Relaxed structures: bilayer SbS2

The layers stand free in vacuum.

One layer alone (4 S and 2 Sb atoms), relaxed in r2SCAN+rVV10:
6
Lattice="3.8924 0 0 -1.9462 7.5479 0 0 0 22.68" pbc="T T F"
S 0 2.353 12.395
S 0 7.111 13.15
Sb 1.946 4.088 13.249
Sb 0 1.03 14.441
S 0 5.554 14.541
S 1.946 2.765 15.296
